Relaxed structures from a DFT study of interstitial H in Si3N4 (P63/m)

They can include metastable forms and reference structures, such as a clean host or a free molecule. Learned potentials proposed many of the starting structures, and made any amorphous part.

A periodic cell (HN96Si72, charge +1), relaxed in HSE06:
169
Lattice="0 -13.1593 0 11.3963 -6.5797 0 -3.7988 6.5797 11.6104" pbc="T T T"
N 8.616 -15.332 0.725
Si 5.389 -14.682 0.724
Si 10.017 -14.314 0.723
N 5.207 -12.957 0.725
N 1.371 -11.191 0.725
N 8.971 -11.192 0.725
Si -0.211 -10.486 0.723
Si 7.39 -10.491 0.719
N -0.001 -8.773 0.717
N 4.815 -8.754 0.725
Si 1.588 -8.099 0.723
Si 9.188 -8.094 0.719
Si 6.212 -7.735 0.719
N 1.407 -6.376 0.725
N 9.004 -6.374 0.725
N 5.169 -4.612 0.725
Si 3.584 -3.906 0.724
N 1.018 -2.171 0.725
N 3.798 -2.194 0.726
Si 2.422 -1.151 0.724
N 7.597 -8.773 0.79
N 10.379 -17.563 2.175
Si 7.81 -15.825 2.177
N 6.223 -15.13 2.177
N 2.393 -13.364 2.177
N 9.99 -13.367 2.175
Si 5.161 -12.016 2.173
Si 2.201 -11.642 2.177
Si 9.817 -11.649 2.167
N 3.794 -10.968 2.178
N 6.572 -10.987 2.171
Si 3.996 -9.257 2.167
N 10.026 -8.554 2.171
N 2.422 -8.549 2.175
N 6.193 -6.779 2.171
Si 1.383 -5.432 2.176
Si 8.977 -5.413 2.167
Si 6.007 -5.042 2.173
N 0.003 -4.39 2.178
N 2.778 -4.405 2.177
N 7.598 -4.382 2.178
Si 0.226 -2.682 2.173
N 8.616 -15.33 3.629
Si 5.389 -14.683 3.628
Si 10.018 -14.314 3.628
N 5.209 -12.956 3.627
N 1.37 -11.192 3.629
N 8.977 -11.201 3.624
Si 7.383 -10.584 3.615
Si -0.212 -10.485 3.628
N -0.001 -8.773 3.626
N 4.804 -8.754 3.624
Si 1.587 -8.1 3.628
Si 9.272 -8.053 3.615
Si 6.136 -7.683 3.615
N 1.409 -6.377 3.628
N 9.009 -6.364 3.624
N 5.168 -4.614 3.627
Si 3.582 -3.906 3.628
N 1.016 -2.17 3.627
N 3.798 -2.194 3.629
Si 2.423 -1.151 3.628
N 7.597 -8.773 3.76
H 7.597 -8.773 4.83
Si 5.163 -12.016 5.081
Si 2.202 -11.642 5.08
N 3.796 -10.967 5.078
N 6.58 -10.995 5.08
Si 3.996 -9.256 5.084
N 2.423 -8.548 5.08
N -1.407 -6.787 5.08
N 6.181 -6.782 5.08
Si 1.382 -5.431 5.08
Si 8.978 -5.414 5.084
Si -1.581 -5.07 5.084
Si 6.005 -5.044 5.081
N 0.001 -4.388 5.078
N 2.777 -4.405 5.08
N 7.597 -4.385 5.078
Si 0.226 -2.679 5.081
Si 7.81 -2.667 5.08
N -1.367 -1.963 5.08
N 6.223 -1.972 5.08
N 2.394 -0.204 5.08
N -1.018 2.175 5.08
N 8.615 -15.331 6.531
N 5.207 -12.957 6.531
N 1.371 -11.191 6.531
N 8.974 -11.191 6.531
Si -0.211 -10.486 6.533
Si 7.387 -10.517 6.544
N -0.001 -8.773 6.531
N 4.814 -8.756 6.531
N 7.597 -8.773 6.461
Si 1.588 -8.099 6.533
Si 9.212 -8.082 6.544
Si -1.379 -7.734 6.533
Si 6.191 -7.72 6.544
N 1.408 -6.376 6.531
N 9.002 -6.372 6.531
N 5.168 -4.612 6.531
Si 3.583 -3.906 6.532
N 1.019 -2.171 6.531
N 3.798 -2.194 6.534
Si 5.389 -1.524 6.532
Si 2.422 -1.151 6.532
Si 5.17 -12.01 7.984
N 3.797 -10.967 7.981
N 6.575 -10.986 7.984
Si 4.004 -9.255 7.988
N 2.425 -8.549 7.983
N -1.408 -6.784 7.983
N 6.192 -6.782 7.984
Si 1.38 -5.429 7.983
Si -1.586 -5.064 7.988
Si 6.006 -5.053 7.984
N 0.001 -4.387 7.981
N 2.778 -4.404 7.983
N 7.597 -4.385 7.981
Si 0.217 -2.676 7.984
Si 7.809 -2.67 7.983
N -1.373 -1.972 7.984
N 6.223 -1.972 7.983
N 2.394 -0.204 7.983
Si -2.42 1.158 7.988
Si 2.205 1.519 7.983
N -1.019 2.173 7.983
Si 7.387 -10.489 9.437
N -0.001 -8.773 9.434
N 4.817 -8.754 9.433
N 7.597 -8.773 9.407
Si 1.589 -8.1 9.435
Si -1.379 -7.733 9.435
Si 6.216 -7.734 9.437
N 1.409 -6.376 9.434
N -2.426 -4.61 9.433
N 5.169 -4.612 9.433
Si 3.585 -3.908 9.433
N 1.018 -2.171 9.433
N 3.798 -2.194 9.449
Si -2.209 -1.517 9.437
Si 5.389 -1.521 9.433
Si 2.42 -1.152 9.433
N -2.393 0.204 9.433
N 5.207 0.203 9.433
N 1.371 1.966 9.434
Si -0.213 2.673 9.435
N -2.782 4.409 9.434
Si 5.177 -12.005 10.881
N 3.798 -10.967 10.885
N 6.578 -10.985 10.884
Si 4.009 -9.252 10.886
N 2.426 -8.55 10.885
N -1.407 -6.783 10.885
N 6.191 -6.785 10.884
Si 1.377 -5.428 10.883
Si -1.591 -5.061 10.886
Si 6.008 -5.061 10.881
N -0.001 -4.386 10.885
N 2.778 -4.402 10.886
N 7.596 -4.387 10.885
Si 0.209 -2.673 10.881
Si 7.809 -2.673 10.884
N -1.375 -1.97 10.884
N 6.22 -1.973 10.887
N 2.396 -0.206 10.887
Si -2.42 1.153 10.886
Si 2.208 1.52 10.883
N -1.021 2.173 10.885

A periodic cell (HN96Si72, charge -1), relaxed in HSE06:
169
Lattice="0 -13.1593 0 11.3963 -6.5797 0 -3.7988 6.5797 11.6104" pbc="T T T"
N 8.611 -15.329 0.712
Si 5.396 -14.69 0.721
Si 10.013 -14.309 0.715
N 5.231 -12.973 0.719
N 1.367 -11.201 0.73
N 8.97 -11.186 0.721
Si -0.208 -10.479 0.725
Si 7.38 -10.485 0.73
N -0.006 -8.765 0.71
N 7.589 -8.772 0.732
Si 1.578 -8.06 0.705
Si 9.178 -8.096 0.729
N 9.016 -6.372 0.726
N 1.368 -6.344 0.704
N 5.171 -4.614 0.728
Si 3.587 -3.914 0.726
N 1.024 -2.181 0.72
N 3.803 -2.201 0.723
Si 2.424 -1.162 0.723
N 4.783 -8.765 0.789
Si 6.178 -7.755 0.751
N 3.811 -11.023 2.105
N 2.404 -8.441 2.136
N 10.382 -17.558 2.177
Si 7.815 -15.826 2.171
N 6.225 -15.14 2.176
N 2.384 -13.39 2.179
N 9.985 -13.363 2.17
Si 5.19 -12.02 2.171
Si 2.221 -11.665 2.174
Si 9.802 -11.638 2.174
N 6.596 -11.003 2.181
N 10.042 -8.533 2.17
N 6.243 -6.765 2.174
Si 1.367 -5.423 2.173
Si 8.983 -5.421 2.175
Si 6.02 -5.057 2.175
N -0.007 -4.379 2.17
N 2.779 -4.415 2.176
N 7.608 -4.378 2.177
Si 0.217 -2.672 2.175
Si 3.931 -9.278 2.339
N 8.615 -15.32 3.624
Si 5.391 -14.687 3.628
Si 10.025 -14.311 3.625
N 5.22 -12.968 3.63
N 1.371 -11.229 3.631
N 8.976 -11.191 3.628
Si -0.197 -10.49 3.629
Si 7.391 -10.479 3.629
H 3.108 -9.735 3.629
N 0.001 -8.776 3.627
N 7.657 -8.771 3.63
N 4.956 -8.719 3.629
Si 1.592 -8.083 3.628
Si 9.226 -8.09 3.63
Si 6.302 -7.706 3.629
N 1.371 -6.357 3.629
N 9.023 -6.368 3.628
N 5.178 -4.613 3.628
Si 3.59 -3.92 3.629
N 1.021 -2.187 3.634
N 3.802 -2.206 3.63
Si 2.421 -1.169 3.633
Si 3.931 -9.279 4.918
Si 5.19 -12.02 5.089
Si 2.221 -11.667 5.088
N 6.595 -11.003 5.077
N 2.404 -8.441 5.12
N -1.411 -6.782 5.08
N 6.242 -6.765 5.084
Si 1.366 -5.423 5.085
Si 8.983 -5.421 5.08
Si -1.594 -5.057 5.081
Si 6.019 -5.057 5.08
N -0.007 -4.379 5.089
N 2.779 -4.415 5.081
N 7.608 -4.377 5.076
Si 0.217 -2.672 5.094
Si 7.814 -2.666 5.076
N -1.354 -1.953 5.09
N 6.224 -1.981 5.081
N 2.384 -0.232 5.088
N -1.014 2.182 5.081
N 3.811 -11.023 5.155
N 8.612 -15.325 6.533
N 5.232 -12.973 6.542
N 1.368 -11.203 6.534
N 8.969 -11.185 6.534
Si -0.205 -10.48 6.532
Si 7.379 -10.484 6.528
N -0.004 -8.764 6.545
N 4.784 -8.768 6.469
N 7.588 -8.771 6.526
Si 9.178 -8.096 6.53
Si 6.177 -7.755 6.507
Si -1.381 -7.728 6.533
N 9.014 -6.371 6.528
N 5.171 -4.613 6.527
Si 3.585 -3.915 6.533
N 3.802 -2.202 6.537
Si 5.394 -1.531 6.536
Si 2.422 -1.164 6.544
Si 1.58 -8.06 6.552
N 1.368 -6.344 6.553
N 1.022 -2.182 6.551
Si 4.008 -9.249 7.931
Si 5.174 -12.007 7.981
N 3.796 -10.969 7.994
N 6.577 -10.987 7.982
N 2.421 -8.54 7.987
N -1.415 -6.778 7.985
N 6.172 -6.793 7.967
Si 1.364 -5.41 7.998
Si -1.598 -5.053 7.988
Si 6.003 -5.071 7.976
N -0.013 -4.374 8.001
N 2.776 -4.405 7.986
N 7.595 -4.39 7.976
Si 0.205 -2.664 8.006
Si 7.808 -2.676 7.982
N -1.379 -1.96 7.982
N 6.222 -1.983 7.99
N 2.392 -0.21 7.993
Si -2.419 1.155 7.976
Si 2.21 1.517 7.985
N -1.021 2.18 7.982
Si 7.379 -10.482 9.433
N -0.001 -8.77 9.436
N 4.811 -8.761 9.411
N 7.591 -8.768 9.427
Si 1.592 -8.097 9.435
Si -1.379 -7.729 9.434
Si 6.205 -7.736 9.418
N 1.401 -6.372 9.44
N -2.435 -4.611 9.439
N 5.166 -4.612 9.426
Si 3.583 -3.907 9.437
N 3.795 -2.193 9.439
Si -2.214 -1.515 9.432
Si 5.384 -1.521 9.436
Si 2.41 -1.157 9.45
N -2.399 0.211 9.427
N 5.209 0.203 9.435
N 1.369 1.962 9.437
Si -0.21 2.675 9.433
N -2.783 4.411 9.432
N 1.009 -2.172 9.46
Si 5.179 -12.008 10.885
N 3.796 -10.974 10.887
N 6.574 -10.98 10.885
Si 4.011 -9.26 10.866
N 2.426 -8.562 10.879
N -1.407 -6.784 10.887
N 6.178 -6.782 10.872
Si 1.373 -5.425 10.893
Si -1.591 -5.057 10.89
Si 6 -5.058 10.878
N -0.004 -4.385 10.88
N 2.778 -4.408 10.887
N 7.585 -4.374 10.867
Si 0.208 -2.664 10.938
Si 7.802 -2.665 10.882
N -1.381 -1.958 10.878
N 6.219 -1.964 10.888
N 2.379 -0.215 10.901
Si -2.433 1.171 10.871
Si 2.206 1.507 10.889
N -1.021 2.176 10.882

A periodic cell (HN96Si72, charge +1), relaxed in DD-r2SCAN (24.8% exact exchange):
169
Lattice="0 -13.1054 0 11.3496 -6.5527 0 -3.7832 6.5527 11.5686" pbc="T T T"
N 8.578 -15.27 0.723
Si 5.365 -14.619 0.722
Si 9.975 -14.258 0.721
N 5.185 -12.901 0.722
N 1.367 -11.146 0.723
N 8.936 -11.147 0.723
Si -0.207 -10.443 0.721
Si 7.362 -10.449 0.717
N -0.001 -8.737 0.715
N 4.793 -8.719 0.723
Si 1.58 -8.063 0.721
Si 9.15 -8.058 0.717
Si 6.185 -7.705 0.717
N 1.402 -6.348 0.723
N 8.967 -6.345 0.723
N 5.15 -4.593 0.722
Si 3.572 -3.891 0.722
N 1.012 -2.164 0.722
N 3.783 -2.184 0.724
Si 2.41 -1.149 0.722
N 7.566 -8.737 0.786
N 10.338 -17.489 2.168
Si 7.775 -15.759 2.169
N 6.196 -15.067 2.17
N 2.383 -13.311 2.17
N 9.95 -13.314 2.168
Si 5.141 -11.964 2.165
Si 2.193 -11.597 2.169
Si 9.778 -11.603 2.16
N 3.778 -10.923 2.17
N 6.547 -10.941 2.164
Si 3.977 -9.219 2.16
N 2.41 -8.513 2.168
N 9.983 -8.517 2.164
N 6.167 -6.753 2.164
Si 1.38 -5.407 2.169
Si 8.942 -5.388 2.159
Si 5.983 -5.024 2.165
N 0.003 -4.372 2.17
N 2.769 -4.386 2.17
N 7.566 -4.364 2.17
Si 0.223 -2.67 2.165
N 8.578 -15.268 3.616
Si 5.366 -14.62 3.615
Si 9.976 -14.257 3.615
N 5.187 -12.9 3.615
N 8.942 -11.156 3.612
N 1.366 -11.147 3.616
Si 7.355 -10.541 3.602
Si -0.208 -10.443 3.615
N -0.001 -8.737 3.614
N 4.783 -8.72 3.612
Si 1.58 -8.064 3.615
Si 9.233 -8.017 3.602
Si 6.108 -7.653 3.602
N 1.403 -6.348 3.616
N 8.972 -6.336 3.612
N 5.15 -4.596 3.615
Si 3.571 -3.89 3.615
N 1.011 -2.163 3.615
N 3.783 -2.184 3.617
Si 2.411 -1.148 3.615
N 7.566 -8.737 3.743
H 7.566 -8.737 4.806
Si 5.144 -11.965 5.064
Si 2.194 -11.597 5.062
N 3.781 -10.922 5.06
N 6.556 -10.949 5.061
Si 3.978 -9.218 5.066
N 2.411 -8.512 5.062
N -1.401 -6.761 5.062
N 6.156 -6.756 5.062
Si 1.378 -5.407 5.062
Si 8.943 -5.389 5.066
Si -1.573 -5.051 5.066
Si 5.981 -5.026 5.064
N 0.001 -4.37 5.06
N 2.769 -4.385 5.062
N 7.566 -4.366 5.06
Si 0.222 -2.668 5.064
Si 7.775 -2.655 5.062
N -1.363 -1.953 5.062
N 6.196 -1.962 5.062
N 2.384 -0.206 5.062
N -1.012 2.167 5.062
N 7.566 -8.737 6.44
N 8.578 -15.27 6.508
N 5.185 -12.901 6.509
N 1.367 -11.147 6.508
N 8.939 -11.146 6.508
Si 7.36 -10.474 6.521
Si -0.208 -10.443 6.51
N -0.001 -8.737 6.508
N 4.793 -8.722 6.508
Si 1.58 -8.063 6.51
Si 9.173 -8.047 6.521
Si -1.374 -7.705 6.51
Si 6.164 -7.69 6.521
N 1.402 -6.348 6.508
N 8.965 -6.343 6.508
N 5.15 -4.593 6.509
Si 3.571 -3.891 6.509
N 1.013 -2.164 6.509
N 3.783 -2.184 6.511
Si 5.366 -1.514 6.509
Si 2.411 -1.148 6.509
Si 5.151 -11.959 7.955
N 3.781 -10.922 7.953
N 6.55 -10.939 7.956
Si 3.985 -9.216 7.96
N 2.413 -8.513 7.954
N -1.402 -6.759 7.955
N 6.167 -6.757 7.956
Si 1.376 -5.405 7.955
Si -1.579 -5.045 7.96
Si 5.983 -5.035 7.955
N 0.001 -4.369 7.953
N 2.768 -4.385 7.955
N 7.566 -4.367 7.953
Si 0.214 -2.665 7.955
Si 7.775 -2.658 7.955
N -1.369 -1.963 7.956
N 6.195 -1.962 7.955
N 2.384 -0.206 7.955
Si -2.409 1.156 7.96
Si 2.197 1.51 7.955
N -1.013 2.166 7.954
Si 7.36 -10.446 9.403
N -0.001 -8.737 9.4
N 4.795 -8.719 9.4
N 7.566 -8.737 9.375
Si 1.582 -8.064 9.401
Si -1.375 -7.703 9.401
Si 6.189 -7.704 9.403
N 1.403 -6.347 9.401
N -2.414 -4.593 9.4
N 5.15 -4.594 9.4
Si 3.573 -3.892 9.399
N 1.012 -2.164 9.4
N 3.783 -2.184 9.415
Si -2.201 -1.508 9.403
Si 5.366 -1.512 9.399
Si 2.408 -1.15 9.399
N -2.383 0.206 9.4
N 5.186 0.205 9.4
N 1.367 1.957 9.401
Si -0.209 2.661 9.401
N -2.773 4.389 9.401
Si 5.157 -11.953 10.842
N 3.783 -10.921 10.847
N 6.553 -10.938 10.845
Si 3.99 -9.213 10.847
N 2.413 -8.514 10.846
N -1.401 -6.758 10.846
N 6.166 -6.759 10.845
Si 1.373 -5.403 10.845
Si -1.584 -5.043 10.847
Si 5.985 -5.043 10.842
N -0.001 -4.368 10.847
N 2.769 -4.382 10.848
N 7.565 -4.368 10.847
Si 0.206 -2.662 10.842
Si 7.775 -2.662 10.845
N -1.371 -1.961 10.845
N 6.193 -1.963 10.848
N 2.386 -0.208 10.848
Si -2.408 1.15 10.847
Si 2.2 1.512 10.845
N -1.015 2.166 10.846

A periodic cell (HN96Si72, charge -1), relaxed in DD-r2SCAN (24.8% exact exchange):
169
Lattice="0 -13.1054 0 11.3496 -6.5527 0 -3.7832 6.5527 11.5686" pbc="T T T"
N 8.575 -15.269 0.71
Si 5.374 -14.629 0.719
Si 9.971 -14.254 0.712
N 5.211 -12.918 0.717
N 1.364 -11.157 0.728
N 8.936 -11.143 0.719
Si -0.204 -10.438 0.723
Si 7.353 -10.444 0.728
N -0.005 -8.73 0.708
N 7.559 -8.738 0.73
Si 9.14 -8.062 0.727
Si 1.572 -8.027 0.704
Si 6.152 -7.726 0.749
N 1.363 -6.317 0.703
N 8.979 -6.345 0.724
N 5.153 -4.598 0.726
Si 3.576 -3.9 0.723
N 1.018 -2.175 0.718
N 3.788 -2.194 0.721
Si 2.413 -1.161 0.721
N 4.762 -8.731 0.786
N 3.796 -10.98 2.1
N 2.392 -8.407 2.131
N 10.342 -17.485 2.169
Si 7.781 -15.762 2.163
N 6.198 -15.079 2.168
N 2.375 -13.339 2.171
N 9.945 -13.312 2.162
Si 5.171 -11.97 2.164
Si 2.213 -11.622 2.167
Si 9.764 -11.595 2.167
N 6.571 -10.957 2.174
N 9.999 -8.498 2.163
N 6.218 -6.741 2.167
Si 1.363 -5.399 2.165
Si 8.949 -5.398 2.168
Si 5.997 -5.041 2.168
N -0.007 -4.362 2.163
N 2.771 -4.396 2.169
N 7.577 -4.361 2.17
Si 0.214 -2.662 2.168
Si 3.913 -9.242 2.333
N 8.579 -15.261 3.611
Si 5.369 -14.626 3.616
Si 9.982 -14.256 3.612
N 5.2 -12.914 3.617
N 1.368 -11.186 3.619
N 8.942 -11.147 3.615
Si -0.193 -10.449 3.616
Si 7.364 -10.438 3.616
H 3.101 -9.694 3.616
N 0.001 -8.742 3.615
N 4.936 -8.686 3.616
N 7.626 -8.736 3.617
Si 9.188 -8.056 3.618
Si 1.584 -8.046 3.616
Si 6.275 -7.678 3.616
N 1.365 -6.328 3.616
N 8.987 -6.34 3.615
N 5.16 -4.597 3.615
Si 3.579 -3.906 3.616
N 1.015 -2.181 3.621
N 3.787 -2.199 3.617
Si 2.41 -1.168 3.621
Si 3.913 -9.243 4.899
Si 5.171 -11.97 5.071
Si 2.213 -11.623 5.071
N 3.796 -10.98 5.135
N 6.571 -10.957 5.059
N 2.393 -8.407 5.1
N -1.404 -6.758 5.062
N 6.217 -6.741 5.066
Si 1.363 -5.399 5.067
Si 8.949 -5.398 5.062
Si -1.586 -5.041 5.063
Si 5.996 -5.04 5.062
N -0.007 -4.362 5.071
N 2.77 -4.397 5.063
N 7.577 -4.36 5.058
Si 0.214 -2.661 5.076
Si 7.78 -2.656 5.058
N 6.197 -1.973 5.063
N -1.35 -1.945 5.072
N 2.375 -0.235 5.07
N -1.007 2.173 5.063
N 4.763 -8.734 6.447
N 8.575 -15.266 6.509
N 5.211 -12.919 6.519
N 1.365 -11.16 6.511
N 8.935 -11.142 6.511
Si -0.201 -10.438 6.509
Si 7.352 -10.443 6.505
N -0.003 -8.73 6.521
N 7.558 -8.737 6.503
Si 9.14 -8.061 6.508
Si 1.574 -8.026 6.527
Si -1.376 -7.699 6.51
Si 6.151 -7.726 6.483
N 1.363 -6.317 6.529
N 8.978 -6.343 6.505
N 5.152 -4.597 6.503
Si 3.574 -3.901 6.51
N 1.017 -2.176 6.528
N 3.787 -2.194 6.514
Si 5.371 -1.524 6.513
Si 2.411 -1.163 6.522
Si 3.99 -9.212 7.903
N 6.148 -6.769 7.938
Si 5.98 -5.054 7.947
N 7.564 -4.374 7.947
Si -2.406 1.151 7.948
Si 5.155 -11.958 7.953
N 3.781 -10.926 7.965
N 6.552 -10.942 7.954
N 2.409 -8.506 7.958
N -1.408 -6.754 7.957
Si 1.361 -5.388 7.969
Si -1.59 -5.037 7.959
N -0.012 -4.357 7.972
N 2.767 -4.387 7.958
Si 0.202 -2.654 7.978
Si 7.774 -2.666 7.954
N -1.375 -1.953 7.954
N 6.195 -1.975 7.962
N 2.383 -0.213 7.965
Si 2.202 1.506 7.957
N -1.014 2.171 7.954
Si 7.352 -10.441 9.399
N 0 -8.736 9.403
N 4.79 -8.728 9.377
N 7.561 -8.734 9.394
Si 1.585 -8.063 9.401
Si -1.374 -7.701 9.401
Si 6.179 -7.708 9.385
N 1.396 -6.345 9.406
N -2.422 -4.594 9.406
N 5.148 -4.596 9.392
Si 3.571 -3.893 9.403
N 1.004 -2.166 9.426
N 3.78 -2.186 9.405
Si -2.205 -1.507 9.399
Si 5.362 -1.513 9.402
Si 2.399 -1.156 9.417
N -2.388 0.211 9.394
N 5.188 0.203 9.401
N 1.366 1.951 9.404
Si -0.206 2.662 9.399
N -2.772 4.39 9.399
Si 5.16 -11.958 10.847
N 3.782 -10.931 10.848
N 6.55 -10.935 10.847
Si 3.993 -9.223 10.827
N 2.415 -8.527 10.84
N -1.4 -6.761 10.849
N 6.154 -6.758 10.833
Si 5.977 -5.042 10.839
N -0.003 -4.369 10.842
N 2.77 -4.39 10.848
N 7.555 -4.358 10.828
Si 7.768 -2.655 10.844
N -1.377 -1.951 10.84
N 6.192 -1.956 10.85
Si -2.421 1.166 10.833
N -1.015 2.167 10.843
Si 1.37 -5.403 10.854
Si -1.582 -5.04 10.851
Si 0.204 -2.655 10.899
N 2.37 -0.218 10.862
Si 2.199 1.497 10.85

A periodic cell (HN96Si72, charge +1), relaxed in r2SCAN:
169
Lattice="0 -13.173 0 11.4081 -6.5865 0 -3.8027 6.5865 11.6245" pbc="T T T"
N 8.623 -15.348 0.727
Si 5.393 -14.694 0.726
Si 10.026 -14.331 0.724
N 5.212 -12.968 0.726
N 1.374 -11.204 0.727
N 8.982 -11.204 0.727
Si -0.208 -10.497 0.724
Si 7.4 -10.503 0.721
N -0.001 -8.782 0.718
N 4.818 -8.764 0.727
Si 1.589 -8.104 0.724
Si 9.197 -8.099 0.721
Si 6.217 -7.744 0.721
N 1.409 -6.381 0.726
N 9.014 -6.378 0.727
N 5.176 -4.617 0.726
Si 3.59 -3.911 0.726
N 1.018 -2.174 0.726
N 3.802 -2.196 0.728
Si 2.423 -1.154 0.726
N 7.605 -8.782 0.791
N 10.391 -17.58 2.178
Si 7.815 -15.84 2.18
N 6.228 -15.144 2.18
N 2.395 -13.379 2.18
N 10.001 -13.383 2.178
Si 5.168 -12.026 2.176
Si 2.204 -11.657 2.18
Si 9.828 -11.663 2.17
N 3.798 -10.979 2.181
N 6.581 -10.998 2.174
Si 3.998 -9.266 2.17
N 2.423 -8.557 2.178
N 10.035 -8.561 2.174
N 6.198 -6.787 2.174
Si 1.387 -5.436 2.18
Si 8.988 -5.416 2.17
Si 6.014 -5.05 2.176
N 0.003 -4.394 2.181
N 2.783 -4.409 2.18
N 7.606 -4.386 2.181
Si 0.224 -2.684 2.176
N 8.623 -15.346 3.634
Si 5.394 -14.696 3.633
Si 10.027 -14.331 3.633
N 5.214 -12.967 3.632
N 1.373 -11.205 3.633
N 8.988 -11.214 3.629
Si 7.393 -10.596 3.62
Si -0.209 -10.497 3.632
N -0.001 -8.782 3.631
N 4.807 -8.764 3.629
Si 1.588 -8.106 3.632
Si 9.281 -8.058 3.62
Si 6.14 -7.692 3.62
N 1.411 -6.382 3.633
N 9.019 -6.369 3.629
N 5.176 -4.619 3.632
Si 3.589 -3.911 3.633
N 1.016 -2.173 3.632
N 3.802 -2.196 3.634
Si 2.423 -1.154 3.633
N 7.605 -8.782 3.763
H 7.605 -8.782 4.839
Si 5.17 -12.027 5.088
Si 2.205 -11.656 5.087
N 3.8 -10.978 5.085
N 6.589 -11.007 5.086
Si 3.998 -9.266 5.091
N 2.424 -8.556 5.087
N -1.409 -6.795 5.087
N 6.186 -6.79 5.086
Si 1.386 -5.435 5.087
Si 8.989 -5.417 5.091
Si -1.581 -5.077 5.091
Si 6.012 -5.052 5.088
N 0.001 -4.392 5.085
N 2.783 -4.409 5.086
N 7.605 -4.389 5.085
Si 0.224 -2.681 5.088
Si 7.815 -2.669 5.087
N -1.369 -1.963 5.086
N 6.228 -1.972 5.086
N 2.395 -0.206 5.086
N -1.017 2.178 5.086
N 8.622 -15.348 6.54
N 5.212 -12.968 6.54
N 1.374 -11.204 6.54
N 8.985 -11.204 6.539
Si -0.209 -10.497 6.542
N -0.001 -8.782 6.539
N 4.817 -8.766 6.539
N 7.605 -8.782 6.469
Si 1.589 -8.105 6.542
Si -1.382 -7.744 6.542
N 1.41 -6.381 6.54
N 9.012 -6.376 6.539
N 5.176 -4.617 6.54
Si 3.589 -3.911 6.541
N 1.018 -2.174 6.54
N 3.802 -2.196 6.543
Si 5.394 -1.522 6.541
Si 2.423 -1.154 6.541
Si 7.398 -10.53 6.552
Si 9.222 -8.088 6.552
Si 6.195 -7.729 6.552
Si 5.177 -12.021 7.994
N 3.801 -10.978 7.991
N 6.584 -10.996 7.994
Si 4.006 -9.264 7.998
N 2.426 -8.556 7.993
N -1.409 -6.793 7.993
N 6.198 -6.791 7.994
Si 1.383 -5.433 7.993
Si -1.587 -5.071 7.998
Si 6.014 -5.061 7.994
N 0.001 -4.392 7.991
N 2.783 -4.408 7.993
N 7.605 -4.389 7.991
Si 0.215 -2.678 7.994
Si 7.815 -2.672 7.993
N -1.376 -1.973 7.994
N 6.228 -1.972 7.993
N 2.396 -0.206 7.993
Si -2.421 1.162 7.998
Si 2.208 1.518 7.993
N -1.018 2.176 7.993
Si 7.398 -10.5 9.448
N -0.001 -8.782 9.446
N 4.82 -8.764 9.445
N 7.605 -8.782 9.419
Si 1.59 -8.106 9.447
Si -1.382 -7.743 9.447
Si 6.221 -7.744 9.448
N 1.411 -6.38 9.446
N -2.427 -4.616 9.445
N 5.176 -4.618 9.445
Si 3.592 -3.912 9.445
N 1.017 -2.174 9.445
Si -2.212 -1.516 9.448
Si 5.394 -1.519 9.445
Si 2.421 -1.155 9.445
N -2.395 0.206 9.445
N 5.213 0.205 9.445
N 1.374 1.967 9.446
Si -0.21 2.675 9.447
N -2.787 4.413 9.446
N 3.802 -2.196 9.461
Si 5.184 -12.015 10.895
N 3.802 -10.978 10.899
N 6.587 -10.995 10.897
Si 4.011 -9.261 10.899
N 2.427 -8.558 10.899
N -1.409 -6.792 10.899
N 6.197 -6.794 10.897
Si 1.38 -5.431 10.897
Si -1.592 -5.069 10.899
Si 6.015 -5.069 10.895
N 0 -4.391 10.899
N 2.783 -4.405 10.9
N 7.604 -4.391 10.899
Si 0.207 -2.675 10.895
Si 7.815 -2.675 10.897
N -1.378 -1.971 10.897
N 6.225 -1.973 10.9
N 2.398 -0.208 10.901
Si -2.421 1.156 10.899
Si 2.211 1.519 10.897
N -1.02 2.176 10.899
